Relaxed structures from a DFT study of these cases:
- bis(ethylcyclopentadienyl)ruthenium adsorbed on a full inhibitor layer of butyltrihydroxysilane (bound by Si(nBu)(OH)3 + H* → SiC4H11O2* + H2O; 2.8 per nm²) on amorphous SiO2 with 4.1 OH per nm²
- the reaction [C4H10O2Si]H* + Ru(EtCp)2 → [C4H10O2Si]Ru(EtCp)* + EtCpH (Ru(EtCp)2 = bis(ethylcyclopentadienyl)ruthenium) at a full inhibitor layer of butyltrihydroxysilane (bound by Si(nBu)(OH)3 + H* → SiC4H11O2* + H2O; 2.8 per nm²) on amorphous SiO2 with 4.1 OH per nm²
- the reaction O-H* + Ru(EtCp)2 → O-Ru(EtCp)* + EtCpH (Ru(EtCp)2 = bis(ethylcyclopentadienyl)ruthenium) at a full inhibitor layer of butyltrihydroxysilane (bound by Si(nBu)(OH)3 + H* → SiC4H11O2* + H2O; 2.8 per nm²) on amorphous SiO2 with 4.1 OH per nm²
- bis(ethylcyclopentadienyl)ruthenium adsorbed on a full inhibitor layer of butyltrihydroxysilane (bound by Si(nBu)(OH)3 + H* → SiC4H11O2* + H2O; 2.8 per nm²), less one molecule per cell, on amorphous SiO2 with 4.1 OH per nm²
- the reaction [C4H10O2Si]H* + Ru(EtCp)2 → [C4H10O2Si]Ru(EtCp)* + EtCpH (Ru(EtCp)2 = bis(ethylcyclopentadienyl)ruthenium) at a full inhibitor layer of butyltrihydroxysilane (bound by Si(nBu)(OH)3 + H* → SiC4H11O2* + H2O; 2.8 per nm²), less one molecule per cell, on amorphous SiO2 with 4.1 OH per nm²
- the reaction O-H* + Ru(EtCp)2 → O-Ru(EtCp)* + EtCpH (Ru(EtCp)2 = bis(ethylcyclopentadienyl)ruthenium) at a full inhibitor layer of butyltrihydroxysilane (bound by Si(nBu)(OH)3 + H* → SiC4H11O2* + H2O; 2.8 per nm²), less one molecule per cell, on amorphous SiO2 with 4.1 OH per nm²

They can include metastable forms and reference structures, such as a clean host or a free molecule. Learned potentials proposed many of the starting structures, and made any amorphous part.

A slab (C30H70O68RuSi33), relaxed in r2SCAN+rVV10 with the first 34 atoms held:
202
Lattice="12.0481 0 0 -0.1842 12.0409 0 0 0 32.5" pbc="T T F"
H 6.495 8.504 6
H 1.397 2.37 6.221
H 5.891 4.253 6.189
H 11.44 11.547 6.236
O 0.269 11.591 6.618
O 0.771 2.226 6.933
O 8.161 3.645 7.092
H 10.633 4.226 7.212
Si 6.606 3.958 7.436
Si 6.571 8.685 7.449
Si 0.771 0.764 7.654
O 7.192 10.182 7.744
H 2.94 4.14 7.884
Si 9.444 3.98 8.027
O 5.941 2.668 8.148
O 7.549 7.546 8.092
O 5.076 8.57 8.086
O 2.237 0.405 8.21
O 6.488 5.182 8.481
O 9.145 0.083 8.704
O 11.695 0.874 8.784
O 9.067 5.368 8.81
O 3.884 10.753 8.875
O 9.703 2.679 8.951
Si 7.654 6.183 8.968
Si 7.948 10.878 9.001
Si 3.326 0.06 9.347
Si 10.2 1.178 9.301
Si 4.285 9.267 9.312
O 8.806 9.659 9.647
O 2.968 8.441 9.835
O 6.863 11.426 10.101
O 5.329 9.28 10.562
O 2.308 11.819 10.685
Si 3.029 4.321 9.329
O 3.097 5.91 9.506
O 4.48 1.156 9.668
Si 5.371 2.512 9.674
O 4.372 3.728 9.994
O 1.784 3.667 10.135
O 7.262 6.512 10.487
Si 2.848 7.041 10.602
O 6.521 2.667 10.83
O 10.314 1.04 10.894
O 1.371 6.799 11.229
Si 9.224 9.48 11.193
O 10.731 9.979 11.377
O 11.722 3.224 11.499
Si 1.278 3.352 11.64
O 9.076 3.162 11.732
O 4.083 7.098 11.68
O 9.024 7.971 11.714
Si 7.11 11.462 11.763
Si 10.465 2.304 11.888
Si 7.668 7.113 11.917
O 7.912 0.875 12.033
Si 7.624 2.447 12.003
Si 4.977 8.458 11.954
Si 1.945 0.353 12.078
O 8.242 10.377 12.087
O 1.988 1.981 12.172
O 0.231 11.949 12.196
O 6.416 7.972 12.525
O 1.584 4.617 12.633
Si 11.461 10.64 12.648
Si 1.036 6.156 12.687
O 8.027 5.892 12.884
O 4.021 9.371 12.881
O 6.024 11.237 12.952
O 0.444 9.49 13.113
O 11.546 6.229 13.22
O 2.578 11.668 13.271
O 10.691 1.802 13.394
O 7.338 2.859 13.55
H 9.331 3.625 13.742
O 1.813 7.183 13.691
H 4.4 6.242 13.827
O 10.402 11.18 13.753
Si 3.31 10.366 13.946
Si 1.093 8.545 14.26
Si 10.307 0.602 14.428
O 9.495 4.276 14.431
Si 8.504 5.567 14.381
Si 5.909 11.433 14.637
O 4.662 6.398 14.743
O 8.766 0.884 14.791
H 2.281 0.988 14.831
O 5.063 3.768 14.841
Si 11.177 6.604 14.796
O 2.278 9.475 14.846
O 6.161 1.012 14.876
Si 7.493 1.905 14.894
O 4.356 11.023 14.938
H 4.129 3.578 15.009
O 9.554 6.688 14.967
O 11.861 8.058 15.14
O 7.139 5.374 15.229
O 1.723 1.551 15.382
Si 5.506 5.195 15.49
H 7.252 8.65 15.524
O 11.249 0.7 15.716
O 6.84 10.692 15.663
H 1.894 3.331 15.771
O 11.894 5.527 15.764
H 2.888 6.733 15.803
H 9.407 9.599 15.825
O 2.201 4.247 15.893
H 10.476 3.707 16.056
H 4.651 8.404 16.099
O 7.708 2.748 16.262
Si 0.651 0.872 16.442
H 7.128 7.112 16.387
C 6.919 8.178 16.445
H 0.607 10.516 16.415
O 2.17 6.769 16.455
Si 1.282 5.401 16.597
H 4.819 0.788 16.779
C 5.478 8.47 16.788
C 9.643 9.884 16.85
O 10.289 3.243 16.887
H 7.811 5.328 16.942
H 2.138 11.177 16.875
H 10.726 9.908 16.951
H 9.241 10.888 17.005
C 1.063 11.278 17.054
C 5.165 5.284 17.316
Si 8.735 3.367 17.402
H 4.275 5.908 17.445
H 11.7 2.495 17.5
H 7.375 0.96 17.629
O 0.471 1.968 17.622
H 4.039 3.457 17.599
O 8.341 4.931 17.643
C 5.222 0.332 17.667
H 9.5 7.917 17.717
C 7.563 8.743 17.688
Ru 6.049 10.388 17.722
H 5.76 3.254 17.837
H 5.966 5.818 17.834
C 9.036 8.906 17.847
C 4.928 3.942 18.019
C 6.581 0.451 18.14
H 10.794 5.594 18.18
C 5.33 8.423 18.188
H 0.627 8.829 18.182
C 0.856 5.162 18.383
C 0.734 10.942 18.511
H 3.305 11.276 18.519
H 0.775 4.091 18.59
H 2.21 9.38 18.637
C 4.341 11.563 18.579
H 11.74 6.964 18.711
H 4.404 8.312 18.734
H 11.708 11.064 18.691
C 11.625 5.88 18.83
C 6.639 8.593 18.751
H 9.272 0.552 18.872
H 9.261 9.221 18.873
C 1.145 9.516 18.861
H 1.713 5.515 18.971
H 10.625 1.616 19.131
C 8.72 2.645 19.106
H 1.223 11.658 19.184
C 9.592 1.434 19.44
H 7.687 2.48 19.429
C 6.509 11.777 19.353
C 4.74 4.122 19.522
C 5.239 11.169 19.623
H 9.066 3.5 19.706
H 3.947 4.861 19.693
H 3.479 2.387 19.828
H 6.876 8.646 19.805
H 5.655 4.555 19.944
H 9.13 6.015 20.009
H 7.395 11.666 19.959
H 5.191 2.085 20.115
C 4.395 2.824 20.237
C 11.236 5.579 20.273
C 0.859 9.144 20.307
H 11.122 4.494 20.386
H 1.168 8.12 20.529
H 11.839 9.223 20.528
H 10.071 7.37 20.628
H 4.154 9.627 20.621
C 9.948 6.284 20.681
H 9.783 11.03 20.744
C 9.585 1.117 20.933
H 0.005 5.867 20.944
C 4.842 10.442 20.866
H 1.384 9.811 20.998
H 11.232 12 20.975
H 8.551 1.025 21.284
H 4.244 2.981 21.307
H 5.721 9.992 21.335
C 10.186 11.9 21.273
H 3.278 11.851 21.403
H 10.003 1.974 21.474
H 9.653 6.032 21.702
C 4.163 11.397 21.852
H 5.022 0.164 22.139
H 10.161 11.68 22.342
H 3.856 10.868 22.756

A slab (C23H60O68RuSi33), relaxed in r2SCAN+rVV10 with the first 34 atoms held:
185
Lattice="12.0481 0 0 -0.1842 12.0409 0 0 0 32.5" pbc="T T F"
H 6.495 8.504 6
H 1.397 2.37 6.221
H 5.891 4.253 6.189
H 11.44 11.547 6.236
O 0.269 11.591 6.618
O 0.771 2.226 6.933
O 8.161 3.645 7.092
H 10.633 4.226 7.212
Si 6.606 3.958 7.436
Si 6.571 8.685 7.449
Si 0.771 0.764 7.654
O 7.192 10.182 7.744
H 2.94 4.14 7.884
Si 9.444 3.98 8.027
O 5.941 2.668 8.148
O 7.549 7.546 8.092
O 5.076 8.57 8.086
O 2.237 0.405 8.21
O 6.488 5.182 8.481
O 9.145 0.083 8.704
O 11.695 0.874 8.784
O 9.067 5.368 8.81
O 3.884 10.753 8.875
O 9.703 2.679 8.951
Si 7.654 6.183 8.968
Si 7.948 10.878 9.001
Si 3.326 0.06 9.347
Si 10.2 1.178 9.301
Si 4.285 9.267 9.312
O 8.806 9.659 9.647
O 2.968 8.441 9.835
O 6.863 11.426 10.101
O 5.329 9.28 10.562
O 2.308 11.819 10.685
Si 3.026 4.304 9.332
O 3.047 5.898 9.475
O 4.478 1.159 9.663
Si 5.378 2.507 9.682
O 4.386 3.735 9.995
O 1.792 3.636 10.147
O 7.298 6.463 10.519
Si 2.843 7.028 10.581
O 10.321 1.076 10.899
O 6.53 2.612 10.855
Si 9.183 9.473 11.211
O 1.387 6.796 11.26
O 10.678 10.002 11.411
O 11.719 3.243 11.54
O 4.103 7.058 11.613
Si 1.286 3.339 11.659
O 9.007 7.959 11.731
Si 7.089 11.468 11.722
Si 10.477 2.301 11.94
O 9.055 3.144 11.895
Si 4.956 8.416 11.924
Si 7.658 7.093 11.956
Si 1.972 0.334 12.097
O 7.984 0.83 12.055
Si 7.598 2.383 12.068
O 8.151 10.33 12.09
O 1.99 1.963 12.185
O 0.262 11.914 12.229
O 6.387 7.952 12.534
O 1.631 4.6 12.642
Si 1.101 6.142 12.722
Si 11.463 10.62 12.669
O 5.842 11.37 12.744
O 4 9.308 12.874
O 7.983 5.954 13.04
O 0.448 9.448 13.078
O 11.618 6.195 13.282
O 2.653 11.667 13.276
O 10.774 1.77 13.423
O 7.171 2.695 13.609
H 9.255 3.802 13.671
O 1.86 7.187 13.727
O 10.43 11.158 13.802
Si 3.338 10.338 13.942
Si 1.116 8.557 14.251
Si 5.963 11.252 14.416
Si 10.406 0.592 14.481
O 9.323 4.255 14.526
Si 8.535 5.681 14.529
H 6.037 8.375 14.777
O 7.029 10.165 14.798
O 8.883 0.919 14.897
H 2.378 1.305 14.853
O 4.696 5.874 14.895
Si 11.281 6.615 14.85
O 2.272 9.507 14.85
O 4.467 10.859 14.934
O 6.323 0.699 15.036
Si 7.503 1.782 14.958
O 9.676 6.731 15.017
H 4.025 5.215 15.152
O 11.916 8.091 15.172
O 1.701 1.834 15.287
H 2.093 3.535 15.631
O 7.308 5.706 15.579
O 11.394 0.638 15.742
O 6.036 7.996 15.676
O 2.366 4.455 15.825
H 2.837 6.979 15.82
O -0.063 5.566 15.85
Si 5.835 6.366 15.937
H 10.138 3.514 16.08
O 7.498 2.683 16.292
Si 0.757 1.103 16.44
H 1.569 10.936 16.416
H 10.252 10.023 16.542
Si 1.397 5.491 16.645
O 2.215 6.912 16.554
Ru 7.522 9.302 16.569
O 10.037 3.078 16.943
C 9.434 9.83 17.221
C 1.46 11.713 17.178
H 7.927 5.247 17.287
H 8.441 11.822 17.406
H 2.484 12.029 17.414
O 0.428 2.247 17.532
H 11.565 2.605 17.478
Si 8.5 3.123 17.529
H 4.913 10.771 17.526
H 5.622 3.925 17.578
H 3.968 4.475 17.572
H 9.612 7.615 17.598
H 6.07 0.18 17.732
C 5.41 6.086 17.706
C 8.474 10.78 17.686
C 9.09 8.543 17.778
O 8.136 4.637 18.006
C 4.944 4.658 18.027
H 4.626 6.807 17.968
H 1.386 9.079 18.001
H 11.784 10.93 18.245
H 10.942 5.338 18.305
H 6.276 6.334 18.325
C 5.365 11.427 18.272
C 1.049 5.2 18.436
C 0.804 11.105 18.423
C 7.507 10.076 18.506
C 7.935 8.705 18.588
H 1.079 4.131 18.656
H 11.724 6.866 18.663
H 7.715 1.212 18.848
C 1.455 9.788 18.833
H 10.214 0.905 18.861
C 11.753 5.791 18.886
H 4.563 11.889 18.852
C 8.383 2.058 19.035
H 1.868 5.664 19
H 2.527 9.955 18.995
H 7.434 7.931 19.15
C 6.301 10.644 19.188
H 0.856 11.824 19.248
H 5.104 2.242 19.409
H 3.422 2.77 19.37
C 4.858 4.389 19.524
C 9.717 1.549 19.596
H 5.75 9.819 19.65
H 10.401 2.389 19.763
H 7.877 2.666 19.795
C 4.399 2.968 19.821
H 11.807 9.013 19.939
H 5.841 4.569 19.973
H 4.171 5.11 19.982
H 6.636 11.287 20.012
C 0.83 9.185 20.083
H 9.31 5.685 20.193
H 1.288 8.226 20.336
C 11.466 5.586 20.368
H 11.509 4.513 20.59
H 10.066 7.226 20.594
H 11.086 11.536 20.746
H 8.65 11.999 20.732
C 10.11 6.149 20.775
C 9.539 0.78 20.9
H 4.316 2.784 20.894
H 0.943 9.848 20.944
H 0.213 6.051 20.962
C 10.847 0.222 21.441
H 11.586 1.015 21.582
H 9.073 1.439 21.641
H 9.904 5.981 21.834
H 10.52 11.762 22.4

A slab (C16H52O68Si33), relaxed in r2SCAN+rVV10 with the first 34 atoms held:
169
Lattice="12.0481 0 0 -0.1842 12.0409 0 0 0 30" pbc="T T F"
H 6.495 8.504 6
H 1.397 2.37 6.221
H 5.891 4.253 6.189
H 11.44 11.547 6.235
O 0.269 11.591 6.618
O 0.771 2.226 6.933
O 8.161 3.645 7.092
H 10.633 4.226 7.212
Si 6.606 3.958 7.436
Si 6.571 8.685 7.449
Si 0.771 0.764 7.654
O 7.192 10.182 7.744
H 2.94 4.14 7.884
Si 9.444 3.98 8.027
O 5.941 2.668 8.148
O 7.549 7.546 8.092
O 5.076 8.57 8.086
O 2.237 0.405 8.21
O 6.488 5.182 8.481
O 9.145 0.083 8.704
O 11.695 0.874 8.784
O 9.067 5.368 8.81
O 3.884 10.753 8.875
O 9.703 2.679 8.951
Si 7.654 6.183 8.968
Si 7.948 10.878 9.001
Si 3.326 0.06 9.346
Si 10.2 1.178 9.301
Si 4.285 9.267 9.312
O 8.806 9.659 9.647
O 2.968 8.441 9.835
O 6.863 11.426 10.101
O 5.329 9.28 10.562
O 2.308 11.819 10.685
Si 3.019 4.305 9.339
O 2.996 5.896 9.513
O 4.47 1.168 9.665
Si 5.371 2.517 9.674
O 4.394 3.755 9.984
O 1.818 3.596 10.171
O 7.308 6.466 10.517
Si 2.825 7.039 10.613
O 6.535 2.625 10.823
O 10.322 1.073 10.897
Si 9.2 9.476 11.21
O 1.391 6.825 11.337
O 10.69 10.01 11.423
O 11.729 3.249 11.522
O 4.11 7.055 11.63
Si 1.292 3.337 11.682
O 9.01 7.971 11.737
Si 7.1 11.483 11.705
O 9.056 3.163 11.837
Si 10.469 2.325 11.911
Si 4.971 8.424 11.93
O 7.955 0.853 12.049
Si 7.6 2.422 12.037
Si 7.674 7.075 11.962
Si 1.999 0.318 12.121
O 8.177 10.356 12.105
O 1.978 1.957 12.255
O 0.287 11.903 12.275
O 6.406 7.956 12.519
O 1.627 4.603 12.665
Si 11.469 10.616 12.698
O 5.849 11.308 12.711
Si 1.093 6.147 12.796
O 3.973 9.287 12.864
O 8.029 5.93 13.019
O 0.44 9.439 13.117
O 2.707 11.648 13.273
O 10.754 1.801 13.395
O 11.614 6.177 13.361
H 4.561 5.953 13.488
O 7.16 2.748 13.56
H 9.351 3.807 13.814
O 1.856 7.182 13.81
O 10.395 11.181 13.794
Si 3.342 10.307 13.961
O 4.995 5.348 14.095
Si 1.106 8.558 14.314
H 7.909 10.188 14.335
Si 5.947 11.274 14.37
Si 10.365 0.632 14.45
H 1.757 2.189 14.621
O 9.304 4.287 14.649
Si 8.482 5.7 14.562
O 8.827 0.943 14.819
O 6.262 0.728 14.924
Si 7.446 1.819 14.897
Si 11.216 6.645 14.909
O 2.25 9.542 14.891
O 7.106 10.266 14.86
O 4.531 10.757 14.934
O 9.61 6.791 15.01
H 5.473 8.218 15.019
O 11.871 8.122 15.195
O 1.253 2.52 15.37
O 7.219 5.753 15.532
Si 5.571 5.88 15.531
O 11.355 0.71 15.702
C 5.119 7.635 15.876
H 4.026 7.716 15.89
O 11.878 5.628 15.967
O 7.37 2.683 16.223
H 1.943 3.899 16.163
H 2.148 11.839 16.179
Si 0.562 1.46 16.445
H 9.749 3.835 16.471
O 2.236 4.7 16.645
O 5.101 4.83 16.695
H 4.133 4.744 16.796
C 1.819 0.25 17.034
O 1.802 7.19 16.98
Si 1.051 5.731 17.089
H 5.501 9.329 17.147
H 8.083 0.022 17.157
H 6.794 8.151 17.153
C 5.703 8.251 17.157
H 8.561 9.702 17.164
O 9.63 3.437 17.348
H 0.374 10.578 17.414
H 9.704 0.476 17.627
H 2.586 0.836 17.557
H 11.154 2.713 17.63
H 1.534 7.864 17.61
O 0.012 2.333 17.68
Si 8.069 2.992 17.679
H 2.689 9.771 17.697
H 10.188 10.064 17.737
H 6.415 4.448 17.889
C 8.709 0.252 18.026
C 1.099 11.197 17.959
H 10.32 5.942 18.148
C 9.163 9.863 18.061
O 7.226 4.188 18.366
H 4.052 7.64 18.385
C 5.145 7.662 18.448
C 2.195 10.299 18.523
H 5.461 6.62 18.551
H 9.168 8.931 18.629
C 8.153 1.484 18.747
C 0.298 5.472 18.756
H 0.545 11.654 18.787
H 0.158 4.395 18.894
H 11.146 7.283 18.915
C 8.613 11.03 18.873
C 11.007 6.195 18.962
H 2.971 10.921 18.982
H 7.148 1.28 19.131
H 0.796 8.757 19.179
H 7.618 10.781 19.257
H 1.019 5.78 19.523
H 8.766 1.719 19.626
C 1.66 9.317 19.559
H 5.244 9.487 19.617
H 8.326 6.348 19.668
C 5.585 8.449 19.674
H 9.245 11.216 19.75
H 6.675 8.465 19.756
H 2.419 8.601 19.879
H 10.17 4.749 20.295
C 10.336 5.832 20.282
H 1.304 9.845 20.446
C 9.015 6.558 20.49
H 9.166 7.639 20.545
H 5.192 8.017 20.596
H 11.021 6.047 21.11
H 8.527 6.246 21.416

A slab (C30H70O68RuSi33), relaxed in r2SCAN+rVV10 with the first 34 atoms held:
202
Lattice="12.0481 0 0 -0.1842 12.0409 0 0 0 32.5" pbc="T T F"
H 6.495 8.504 6
H 1.397 2.37 6.221
H 5.891 4.253 6.189
H 11.44 11.547 6.236
O 0.269 11.591 6.618
O 0.771 2.226 6.933
O 8.161 3.645 7.092
H 10.633 4.226 7.212
Si 6.606 3.958 7.436
Si 6.571 8.685 7.449
Si 0.771 0.764 7.654
O 7.192 10.182 7.744
H 2.94 4.14 7.884
Si 9.444 3.98 8.027
O 5.941 2.668 8.148
O 7.549 7.546 8.092
O 5.076 8.57 8.086
O 2.237 0.405 8.21
O 6.488 5.182 8.481
O 9.145 0.083 8.704
O 11.695 0.874 8.784
O 9.067 5.368 8.81
O 3.884 10.753 8.875
O 9.703 2.679 8.951
Si 7.654 6.183 8.968
Si 7.948 10.878 9.001
Si 3.326 0.06 9.347
Si 10.2 1.178 9.301
Si 4.285 9.267 9.312
O 8.806 9.659 9.647
O 2.968 8.441 9.835
O 6.863 11.426 10.101
O 5.329 9.28 10.562
O 2.308 11.819 10.685
Si 3.018 4.306 9.335
O 2.993 5.898 9.491
O 4.468 1.171 9.666
Si 5.37 2.52 9.677
O 4.393 3.759 9.982
O 1.819 3.596 10.168
O 7.316 6.459 10.522
Si 2.835 7.034 10.602
O 6.523 2.634 10.838
O 10.319 1.079 10.897
Si 9.187 9.467 11.214
O 1.399 6.813 11.324
O 10.68 9.996 11.427
O 11.725 3.263 11.511
O 4.118 7.048 11.605
Si 1.291 3.338 11.678
Si 7.098 11.496 11.702
O 9.045 3.178 11.829
O 8.994 7.967 11.757
Si 10.459 2.345 11.893
Si 4.963 8.411 11.928
O 7.952 0.865 12.048
Si 7.655 7.066 11.978
Si 1.994 0.32 12.115
Si 7.594 2.435 12.051
O 8.171 10.364 12.106
O 1.974 1.956 12.25
O 0.28 11.908 12.254
O 6.4 7.964 12.524
O 1.635 4.594 12.668
Si 11.475 10.616 12.684
O 5.836 11.331 12.696
Si 1.116 6.143 12.785
O 3.968 9.29 12.856
O 7.966 5.916 13.052
O 0.462 9.449 13.096
O 11.633 6.17 13.346
O 2.694 11.656 13.28
O 10.749 1.828 13.381
O 7.149 2.751 13.579
O 1.865 7.185 13.798
O 10.417 11.19 13.79
H 9.552 3.889 13.91
Si 3.342 10.309 13.953
H 7.864 10.15 14.226
Si 1.124 8.562 14.291
Si 10.356 0.646 14.417
Si 5.938 11.281 14.35
Si 8.472 5.725 14.589
H 1.909 1.996 14.658
O 9.25 4.289 14.732
O 8.814 0.926 14.771
O 7.111 10.277 14.814
O 6.251 0.726 14.931
Si 7.448 1.81 14.904
Si 11.208 6.677 14.871
O 9.611 6.85 14.914
O 2.256 9.545 14.891
O 4.528 10.763 14.928
O 11.884 8.139 15.172
O 1.364 2.399 15.34
H 5.721 8.154 15.302
O 4.886 4.965 15.483
O 11.315 0.776 15.686
H 3.944 4.958 15.726
O 7.318 5.822 15.657
H 1.91 3.867 15.961
O 11.804 5.663 15.973
H 4.199 7.802 16.1
C 5.286 7.755 16.225
O 7.413 2.577 16.297
O 2.21 4.72 16.343
Si 5.826 5.985 16.346
H 1.671 11.475 16.346
Si 0.542 1.468 16.435
H 9.578 3.819 16.601
H 8.581 9.247 16.694
O 1.838 7.16 16.9
H 5.159 2.914 16.964
Si 1.077 5.706 16.968
H 10.278 9.578 17.018
H 7.847 11.616 16.961
C 1.592 0.141 17.141
H 5.749 9.676 17.126
H 9.546 11.996 17.066
C 5.71 8.62 17.422
H 2.539 0.562 17.49
O 9.568 3.391 17.473
H 1.556 7.82 17.537
C 9.315 9.367 17.494
O 0.026 2.466 17.591
H 11.143 2.794 17.58
H 6.724 8.356 17.742
C 8.662 11.792 17.67
C 4.685 2.437 17.808
Si 8.124 2.623 17.8
H 5.677 0.417 17.893
O 5.954 5.608 17.911
H 1.753 9.63 17.869
H 11.773 11.075 17.944
H 9.397 8.407 18.008
H 6.452 4.798 18.209
C 5.003 1.139 18.331
H 10.434 5.703 18.295
H 3.773 8.816 18.302
C 0.708 11.428 18.277
C 8.904 10.494 18.435
H 3.276 4.018 18.465
C 8.535 0.957 18.553
C 3.707 3.043 18.623
C 4.767 8.481 18.61
C 0.486 5.418 18.7
H 11.279 7.191 18.651
O 7.181 3.471 18.775
C 1.524 10.237 18.753
H 0.38 4.35 18.901
C 11.2 6.137 18.945
H 4.676 7.424 18.874
H 7.993 10.215 18.979
H 0.699 0.068 19.114
H 2.498 10.584 19.112
H 7.7 0.711 19.215
H 9.39 1.148 19.22
H 9.678 10.656 19.197
H 1.253 5.797 19.389
C 4.195 0.957 19.49
H 11.893 9.082 19.494
H 5.402 10.33 19.552
C 3.376 2.125 19.672
C 5.236 9.281 19.817
C 0.832 9.411 19.827
Ru 5.523 2.641 19.867
H 8.631 6.416 19.892
H 1.318 2.228 20.006
H 4.18 0.075 20.112
H 1.413 8.525 20.097
H 6.185 8.892 20.197
C 10.712 6.063 20.385
H 6.27 6.153 20.35
H 9.504 7.868 20.384
C 2.228 2.292 20.617
C 9.392 6.798 20.579
H 4.512 9.25 20.637
H 8.091 4.081 20.698
H 10.598 5.008 20.661
H 0.685 9.999 20.737
H 4.638 5.832 20.882
H 2.227 3.308 21.022
H 11.475 6.477 21.055
C 5.689 5.734 21.174
H 2.099 0.247 21.325
H 7.84 1.49 21.336
C 6.02 4.287 21.338
C 7.103 2.276 21.423
C 7.432 3.749 21.498
H 9.013 6.684 21.597
C 2.161 1.259 21.733
C 5.801 2.065 21.923
C 5.125 3.328 21.868
H 4.099 3.511 22.155
H 5.382 1.128 22.257
H 5.711 7.579 22.323
H 3.037 1.302 22.382
H 1.279 1.418 22.353
H 7.883 4.031 22.465
C 5.945 6.523 22.463
H 6.99 6.45 22.768
H 5.332 6.142 23.283

A slab (C23H60O68RuSi33), relaxed in r2SCAN+rVV10 with the first 34 atoms held:
185
Lattice="12.0481 0 0 -0.1842 12.0409 0 0 0 32.5" pbc="T T F"
H 6.495 8.504 6
H 1.397 2.37 6.221
H 5.891 4.253 6.189
H 11.44 11.547 6.236
O 0.269 11.591 6.618
O 0.771 2.226 6.933
O 8.161 3.645 7.092
H 10.633 4.226 7.212
Si 6.606 3.958 7.436
Si 6.571 8.685 7.449
Si 0.771 0.764 7.654
O 7.192 10.182 7.744
H 2.94 4.14 7.884
Si 9.444 3.98 8.027
O 5.941 2.668 8.148
O 7.549 7.546 8.092
O 5.076 8.57 8.086
O 2.237 0.405 8.21
O 6.488 5.182 8.481
O 9.145 0.083 8.704
O 11.695 0.874 8.784
O 9.067 5.368 8.81
O 3.884 10.753 8.875
O 9.703 2.679 8.951
Si 7.654 6.183 8.968
Si 7.948 10.878 9.001
Si 3.326 0.06 9.347
Si 10.2 1.178 9.301
Si 4.285 9.267 9.312
O 8.806 9.659 9.647
O 2.968 8.441 9.835
O 6.863 11.426 10.101
O 5.329 9.28 10.562
O 2.308 11.819 10.685
Si 3.022 4.306 9.338
O 2.997 5.898 9.497
O 4.47 1.169 9.667
Si 5.374 2.518 9.679
O 4.397 3.757 9.984
O 1.823 3.598 10.173
O 7.297 6.468 10.514
Si 2.835 7.035 10.605
O 6.526 2.627 10.846
O 10.319 1.076 10.897
Si 9.195 9.461 11.21
O 1.4 6.814 11.329
O 10.696 9.973 11.415
O 11.724 3.254 11.51
O 4.117 7.053 11.61
Si 1.287 3.339 11.68
O 8.993 7.959 11.745
Si 7.105 11.48 11.706
Si 10.47 2.329 11.909
O 9.053 3.165 11.855
Si 4.957 8.419 11.93
O 7.964 0.85 12.042
Si 7.641 7.082 11.963
Si 1.994 0.317 12.115
Si 7.6 2.414 12.055
O 8.185 10.356 12.104
O 0.282 11.897 12.244
O 1.971 1.955 12.254
O 6.396 7.981 12.524
O 1.618 4.594 12.674
Si 11.492 10.593 12.67
O 5.859 11.321 12.722
Si 1.102 6.145 12.789
O 3.964 9.297 12.857
O 7.929 5.924 13.032
O 0.496 9.437 13.071
O 11.612 6.194 13.329
O 2.695 11.657 13.28
O 10.777 1.795 13.386
O 7.181 2.715 13.595
H 9.306 3.887 13.794
O 1.857 7.173 13.812
O 10.434 11.149 13.782
Si 3.339 10.312 13.957
Si 1.124 8.558 14.293
Si 10.411 0.606 14.425
H 7.909 10.161 14.369
Si 5.953 11.259 14.377
H 1.861 2.019 14.517
O 9.269 4.349 14.641
Si 8.449 5.764 14.561
O 8.865 0.876 14.787
Si 11.175 6.7 14.85
Si 7.502 1.774 14.92
O 9.575 6.892 14.899
O 2.257 9.539 14.894
O 7.081 10.212 14.858
O 4.526 10.765 14.934
O 6.3 0.699 14.97
O 11.859 8.159 15.149
O 1.45 2.349 15.322
O 4.805 4.969 15.514
H 5.548 8.179 15.471
O 7.267 5.871 15.613
O 11.42 0.7 15.66
H 3.86 4.973 15.761
H 1.869 3.874 15.941
O 11.74 5.68 15.959
O 7.522 2.595 16.279
H 9.855 3.708 16.302
O 2.147 4.742 16.307
Si 5.791 5.961 16.324
H 4.082 7.68 16.289
H 2.179 11.593 16.309
Si 0.678 1.357 16.403
C 5.173 7.702 16.385
H 3.986 2.455 16.67
O 1.757 7.166 16.914
H 8.495 9.281 16.9
Si 1.006 5.704 16.964
C 1.769 0.047 17.081
H 7.893 11.701 17.059
O 9.875 3.245 17.156
H 10.202 9.52 17.249
H 9.616 11.979 17.162
H 0.196 10.439 17.26
H 5.355 9.605 17.379
H 11.35 2.703 17.514
O 0.205 2.311 17.609
H 1.473 7.818 17.56
C 5.565 8.551 17.604
H 2.489 0.568 17.723
C 4.169 2.37 17.732
Si 8.4 2.702 17.692
C 9.219 9.392 17.711
H 5.735 0.756 17.826
H 6.644 8.492 17.781
C 8.715 11.858 17.767
O 6.096 5.407 17.867
C 0.829 11.051 17.914
H 7.049 5.133 18.04
H 2.437 9.645 17.974
H 10.332 5.421 18.343
H 9.234 8.455 18.272
C 5.116 1.471 18.351
C 8.664 1.088 18.583
O 7.703 3.782 18.645
H 2.801 3.9 18.623
C 8.868 10.585 18.593
H 0.149 11.554 18.613
Ru 5.652 3.457 18.702
C 0.415 5.349 18.684
H 11.025 6.989 18.684
H 3.755 8.15 18.685
C 1.778 10.151 18.691
C 3.546 3.135 18.764
H 0.412 4.273 18.869
C 4.83 8.172 18.886
C 11.069 5.93 18.97
H 0.301 8.582 19.015
H 7.936 10.391 19.136
H 9.523 1.261 19.248
H 5.103 7.157 19.183
H 7.807 0.955 19.252
H 2.44 10.77 19.305
H 1.148 5.779 19.38
H 9.644 10.732 19.354
C 1.05 9.149 19.578
H 4.89 10.168 19.74
C 5.098 1.714 19.757
C 4.151 2.775 20.012
H 1.735 8.44 20.049
C 5.127 9.139 20.025
H 8.52 5.863 20.087
H 6.185 9.107 20.297
C 10.654 5.797 20.43
H 0.503 9.661 20.373
H 5.711 1.219 20.496
H 9.235 7.44 20.462
H 10.673 4.736 20.704
C 9.269 6.372 20.698
H 4.551 8.898 20.921
H 11.398 6.294 21.065
H 3.383 4.369 21.162
C 3.825 3.383 21.337
H 8.982 6.256 21.745
H 3.043 2.777 21.812
H 5.817 4.091 21.812
C 5.02 3.505 22.275
H 5.431 2.525 22.528
H 4.732 3.993 23.207
